Relaxed crystal structures

CsLaMnSe3 (Cmcm), relaxed in r2SCAN+rVV10:
{"group": "Cmcm", "cell": {"a": 4.364, "b": 15.583, "c": 11.589}, "sites": [["Cs", "4c", 0, 0.2607, 0.25], ["La", "4a", 0, 0, 0], ["Mn", "4c", 0, 0.5401, 0.25], ["Se", "4c", 0, 0.9482, 0.25], ["Se", "8f", 0, 0.3767, 0.5664]]}

CsMnSb (P4/nmm), relaxed in r2SCAN+rVV10:
{"group": "P4/nmm", "origin": 2, "cell": {"a": 4.729, "c": 8.899}, "sites": [["Cs", "2c", 0.25, 0.25, 0.6419], ["Mn", "2a", 0.75, 0.25, 0], ["Sb", "2c", 0.25, 0.25, 0.1695]]}

CsMn2SbS (I4mm), relaxed in r2SCAN+rVV10:
{"group": "I4mm", "cell": {"a": 4.235, "c": 15.103}, "sites": [["Cs", "2a", 0, 0, 0], ["Mn", "4b", 0, 0.5, 0.268], ["Sb", "2a", 0, 0, 0.6584], ["S", "2a", 0, 0, 0.3528]]}

Cs2ZnMn2Se4 (P42/nnm), relaxed in r2SCAN+rVV10:
{"group": "P4_2/nnm", "origin": 1, "cell": {"a": 5.991, "c": 14.376}, "sites": [["Cs", "4f", 0.75, 0.75, 0.75], ["Mn", "4c", 0, 0.5, 0], ["Zn", "2a", 0, 0, 0], ["Se", "8m", 0.242, 0.242, 0.0974]]}

CsNaMn2As2 (P4mm), relaxed in r2SCAN:
{"group": "P4mm", "cell": {"a": 4.265, "c": 8.867}, "sites": [["Cs", "1b", 0.5, 0.5, 0.402], ["Na", "1a", 0, 0, 0.7666], ["Mn", "2c", 0.5, 0, 0.0222], ["As", "1a", 0, 0, 0.1805], ["As", "1b", 0.5, 0.5, 0.8498]]}

CsMn4Sb3 (P4/mmm), relaxed in r2SCAN+rVV10:
{"group": "P4/mmm", "cell": {"a": 4.447, "c": 11.268}, "sites": [["Cs", "1a", 0, 0, 0], ["Mn", "4i", 0, 0.5, 0.3477], ["Sb", "2h", 0.5, 0.5, 0.2106], ["Sb", "1b", 0, 0, 0.5]]}

CsMgMn3As3 (Pma2), relaxed in r2SCAN+rVV10:
{"group": "Pma2", "cell": {"a": 6.043, "b": 6.039, "c": 10.543}, "sites": [["Cs", "2c", 0.25, 0.7493, 0], ["Mn", "2a", 0, 0, 0.3462], ["Mn", "2b", 0, 0.5, 0.345], ["Mn", "2a", 0, 0, 0.6402], ["Mg", "2b", 0, 0.5, 0.6527], ["As", "2c", 0.25, 0.2493, 0.2179], ["As", "2c", 0.25, 0.7533, 0.4906], ["As", "2c", 0.25, 0.2309, 0.7774]]}
